Relaxed structures from a DFT study of these cases:
- P in place of one W atom 1.2 Å below the Si-terminated tetragonal WSi2(112) surface
- P in place of one W atom 3.1 Å below the Si-terminated tetragonal WSi2(112) surface
- P in place of one W atom 5.1 Å below the Si-terminated tetragonal WSi2(112) surface

They can include metastable forms, forms that only their symmetry keeps from distorting, and reference structures, such as a clean host or a free molecule. Many lattices were held, and may come from another functional. Learned potentials proposed many of the starting structures, and made any amorphous part.

A slab (1 P, 48 Si and 19 W atoms), relaxed in rev-vdW-DF2 with the first 20 atoms held:
68
Lattice="9.1245 0 0 -4.5622 9.0855 0 0 0 24" pbc="T T F"
Si 2.281 3.577 5.5
Si 6.843 3.577 5.5
Si -2.281 8.12 5.5
Si 2.281 8.12 5.5
Si 0 2.423 6.17
Si 4.562 2.423 6.17
Si 0 6.966 6.17
Si 4.562 6.966 6.17
W 2.281 1.302 6.821
W 6.843 1.302 6.821
W -2.281 5.844 6.821
W 2.281 5.844 6.821
Si 0 0.18 7.473
Si 4.562 0.18 7.473
Si 0 4.723 7.473
Si 4.562 4.723 7.473
Si 2.281 3.569 8.143
Si 6.843 3.569 8.143
Si -2.281 8.111 8.143
Si 2.281 8.111 8.143
W -0.005 2.437 8.82
W 4.567 2.438 8.813
W 0.003 6.983 8.814
W 4.558 6.983 8.815
Si 2.28 1.302 9.418
Si 6.844 1.297 9.416
Si 2.283 5.841 9.435
Si -2.283 5.851 9.418
Si 0.002 0.156 10.119
Si 4.559 0.155 10.103
Si 0.004 4.698 10.113
Si 4.562 4.701 10.111
W 2.28 3.562 10.76
W 6.851 3.573 10.776
W -2.287 8.118 10.766
W 2.283 8.097 10.778
Si 4.556 2.44 11.438
Si -0.005 6.972 11.449
Si 0.012 2.441 11.468
Si 4.558 6.979 11.47
Si 2.273 1.327 12.126
Si 6.861 1.31 12.083
Si 2.288 5.789 12.136
Si -2.294 5.853 12.097
W 4.559 0.162 12.712
W -0.005 4.711 12.747
W 4.581 4.679 12.742
W -0.011 0.146 12.762
Si 2.24 8.17 13.278
Si 6.867 3.53 13.375
Si 2.271 3.639 13.394
Si -2.265 8.11 13.353
Si 4.604 2.401 14.108
Si 0.037 2.469 14.249
Si -0.021 6.991 14.161
Si 4.472 6.93 14.254
W 6.858 1.239 14.64
W -2.315 5.823 14.635
W 2.319 1.338 14.674
Si 4.615 0.181 15.352
Si -0.039 0.269 15.439
Si 4.722 4.632 15.387
Si -0.182 4.692 15.388
Si 2.277 7.226 15.438
Si -2.544 8.064 15.792
Si 6.908 3.421 15.894
Si 2.687 3.543 15.952
P 1.507 5.331 16.729

A slab (1 P, 48 Si and 19 W atoms), relaxed in rev-vdW-DF2 with the first 20 atoms held:
68
Lattice="9.1245 0 0 -4.5622 9.0855 0 0 0 24" pbc="T T F"
Si 2.281 3.577 5.5
Si 6.843 3.577 5.5
Si -2.281 8.12 5.5
Si 2.281 8.12 5.5
Si 0 2.423 6.17
Si 4.562 2.423 6.17
Si 0 6.966 6.17
Si 4.562 6.966 6.17
W 2.281 1.302 6.821
W 6.843 1.302 6.821
W -2.281 5.844 6.821
W 2.281 5.844 6.821
Si 0 0.18 7.473
Si 4.562 0.18 7.473
Si 0 4.723 7.473
Si 4.562 4.723 7.473
Si 2.281 3.569 8.143
Si 6.843 3.569 8.143
Si -2.281 8.111 8.143
Si 2.281 8.111 8.143
W 0.009 2.424 8.822
W 4.563 6.98 8.833
W 4.55 2.455 8.88
W -0.003 6.965 8.859
Si 2.28 1.304 9.433
Si 6.85 1.3 9.418
Si -2.296 5.845 9.415
Si 2.289 5.849 9.406
Si -0.063 4.653 10.02
Si 0.008 0.155 10.114
Si 4.579 0.16 10.121
Si 4.574 4.708 10.124
W 6.847 3.562 10.796
W -2.258 8.099 10.794
W 2.31 8.122 10.767
W 2.21 3.606 10.861
Si -0.048 2.39 11.415
Si 0.033 7.047 11.449
Si 4.574 2.423 11.506
Si 4.67 7.021 11.46
Si 2.554 5.968 12.037
Si 2.27 1.271 12.129
Si 6.826 1.279 12.133
Si -2.269 5.792 12.137
P 0.635 4.912 12.534
W 4.569 4.693 12.731
W 4.551 0.12 12.759
W -0.007 0.177 12.752
Si 2.532 3.441 13.43
Si 6.835 3.551 13.381
Si -2.278 8.079 13.422
Si 2.265 8.108 13.414
Si 4.553 6.999 14.22
Si -0.034 2.285 14.425
Si 4.598 2.459 14.354
Si -0.035 7.137 14.483
W 2.261 5.787 14.572
W 2.294 1.239 14.685
W 6.818 1.253 14.683
W -2.334 5.796 14.662
Si -0.125 4.671 14.851
Si -0.023 0.079 15.401
Si 4.558 0.22 15.442
Si 4.507 4.744 15.384
Si 1.862 3.532 15.87
Si 6.628 3.513 15.974
Si -2.283 8.031 16.016
Si 2.249 7.961 16.003

A slab (1 P, 48 Si and 19 W atoms), relaxed in rev-vdW-DF2 with the first 20 atoms held:
68
Lattice="9.1245 0 0 -4.5622 9.0855 0 0 0 24" pbc="T T F"
Si 2.281 3.577 5.5
Si 6.843 3.577 5.5
Si -2.281 8.12 5.5
Si 2.281 8.12 5.5
Si 0 2.423 6.17
Si 4.562 2.423 6.17
Si 0 6.966 6.17
Si 4.562 6.966 6.17
W 2.281 1.302 6.821
W 6.843 1.302 6.821
W -2.281 5.844 6.821
W 2.281 5.844 6.821
Si 0 0.18 7.473
Si 4.562 0.18 7.473
Si 0 4.723 7.473
Si 4.562 4.723 7.473
Si 2.281 3.569 8.143
Si 6.843 3.569 8.143
Si -2.281 8.111 8.143
Si 2.281 8.111 8.143
W -0.003 2.426 8.799
W 0 6.982 8.816
W 4.566 6.981 8.817
W 4.566 2.446 8.855
Si 2.274 1.293 9.418
Si 6.842 1.301 9.426
Si -2.275 5.839 9.414
Si 2.289 5.847 9.414
Si -0.006 0.146 10.106
Si 4.553 0.141 10.124
Si 0.028 4.695 10.106
Si 4.549 4.713 10.12
W 2.273 3.563 10.764
W 6.874 3.585 10.811
W -2.29 8.091 10.788
W 2.276 8.123 10.775
Si 0.028 2.408 11.37
Si 4.545 2.426 11.481
Si 0.012 6.994 11.455
Si 4.489 6.994 11.475
Si 2.266 1.292 12.112
Si 6.834 1.281 12.116
Si 2.137 5.798 12.131
Si -2.418 5.873 12.069
W 4.542 0.139 12.743
W -0.013 0.185 12.738
W 4.549 4.689 12.74
P -0.634 4.459 12.994
Si 2.313 3.584 13.319
Si -2.294 8.089 13.384
Si 2.25 8.082 13.391
Si 6.564 3.419 13.484
Si 4.537 6.988 14.209
Si 4.455 2.43 14.306
Si -0.003 7.106 14.405
Si -0.124 2.393 14.458
W -2.286 5.769 14.64
W 6.771 1.226 14.708
W 2.218 1.266 14.655
W 2.284 5.813 14.68
Si -0.049 0.114 15.358
Si 4.495 0.181 15.408
Si 4.502 4.759 15.404
Si -0.076 4.844 15.467
Si 1.866 3.505 15.795
Si -2.365 8.016 15.945
Si 6.504 3.459 16.049
Si 2.249 8.021 15.98

A slab (1 P, 48 Si and 19 W atoms), relaxed in rev-vdW-DF2 with the first 20 atoms held:
68
Lattice="9.1245 0 0 -4.5622 9.0855 0 0 0 24" pbc="T T F"
Si 2.281 3.577 5.5
Si 6.843 3.577 5.5
Si -2.281 8.12 5.5
Si 2.281 8.12 5.5
Si 0 2.423 6.17
Si 4.562 2.423 6.17
Si 0 6.966 6.17
Si 4.562 6.966 6.17
W 2.281 1.302 6.821
W 6.843 1.302 6.821
W -2.281 5.844 6.821
W 2.281 5.844 6.821
Si 0 0.18 7.473
Si 4.562 0.18 7.473
Si 0 4.723 7.473
Si 4.562 4.723 7.473
Si 2.281 3.569 8.143
Si 6.843 3.569 8.143
Si -2.281 8.111 8.143
Si 2.281 8.111 8.143
W 0.001 2.432 8.798
W 4.564 2.438 8.836
W -0.002 6.981 8.806
W 4.562 6.987 8.807
Si 2.269 1.291 9.419
Si 6.855 1.293 9.415
Si -2.287 5.841 9.415
Si 2.286 5.84 9.407
Si 4.567 0.138 10.113
Si -0.001 0.167 10.128
Si 4.564 4.718 10.121
Si 0.003 4.703 10.199
W 2.273 3.559 10.761
W 6.855 3.564 10.758
W -2.281 8.101 10.775
W 2.278 8.099 10.766
Si 4.561 2.437 11.448
Si -0.003 6.98 11.438
Si 0.005 2.488 11.456
Si 4.558 6.986 11.474
Si 2.276 1.3 12.107
Si 6.852 1.291 12.096
Si -2.194 5.784 12.12
Si 2.179 5.787 12.062
W 4.559 0.143 12.729
W 0.001 0.203 12.749
W 4.571 4.696 12.715
Si 2.272 3.576 13.337
Si 6.815 3.556 13.307
Si -2.279 8.093 13.354
Si 2.288 8.092 13.384
Si 4.546 2.452 14.1
Si 4.521 6.987 14.144
Si -0.011 7.037 14.192
Si 0.028 2.381 14.493
W 2.258 5.777 14.547
W 6.826 1.303 14.64
W 2.301 1.273 14.661
W -2.287 5.762 14.658
P -0.035 4.717 15.117
Si 4.514 4.837 15.34
Si 9.021 0.124 15.399
Si 4.564 0.214 15.361
Si 6.561 3.475 15.814
Si -2.527 8.019 15.839
Si 2.544 3.535 15.971
Si 1.64 7.659 16.149
Si 1.126 5.213 17.036

A slab (1 P, 48 Si and 19 W atoms), relaxed in rev-vdW-DF2 with the first 20 atoms held:
68
Lattice="9.1245 0 0 -4.5622 9.0855 0 0 0 24" pbc="T T F"
Si 2.281 3.577 5.5
Si 6.843 3.577 5.5
Si -2.281 8.12 5.5
Si 2.281 8.12 5.5
Si 0 2.423 6.17
Si 4.562 2.423 6.17
Si 0 6.966 6.17
Si 4.562 6.966 6.17
W 2.281 1.302 6.821
W 6.843 1.302 6.821
W -2.281 5.844 6.821
W 2.281 5.844 6.821
Si 0 0.18 7.473
Si 4.562 0.18 7.473
Si 0 4.723 7.473
Si 4.562 4.723 7.473
Si 2.281 3.569 8.143
Si 6.843 3.569 8.143
Si -2.281 8.111 8.143
Si 2.281 8.111 8.143
W 0.012 2.423 8.828
W 4.578 2.444 8.826
W -0.003 6.97 8.818
W 4.531 6.993 8.9
Si 2.351 1.296 9.415
Si 6.841 1.31 9.4
Si -2.263 5.832 9.438
Si 2.243 5.788 9.351
Si 4.701 0.11 10.137
Si 0.158 0.212 10.084
Si 0.012 4.694 10.118
Si 4.582 4.679 10.131
W 6.864 3.548 10.775
W 2.297 3.578 10.765
W -2.265 8.097 10.774
P 2.87 7.824 10.915
Si 0.01 2.431 11.475
Si 4.577 2.421 11.472
Si 0.025 7.014 11.452
Si 4.817 6.863 11.577
Si 2.306 1.273 12.084
Si 6.836 1.288 12.14
Si -2.165 5.787 12.136
Si 2.366 5.758 12.17
W -0.022 0.098 12.681
W 4.584 0.141 12.737
W 0.065 4.696 12.729
W 4.627 4.653 12.766
Si 2.331 3.514 13.389
Si 6.891 3.52 13.38
Si -2.232 8.053 13.383
Si 2.246 8.105 13.482
Si 4.598 2.444 14.29
Si 0.036 2.458 14.288
Si 0.012 6.984 14.338
Si 4.591 6.975 14.322
W 2.305 1.225 14.633
W 6.881 1.27 14.692
W -2.244 5.776 14.69
W 2.314 5.789 14.67
Si 0.002 0.153 15.334
Si 4.582 0.156 15.379
Si 0.05 4.686 15.376
Si 4.581 4.683 15.397
Si 2.31 3.448 15.938
Si 6.875 3.466 15.923
Si -2.405 8.009 15.935
Si 2.206 8.007 15.995
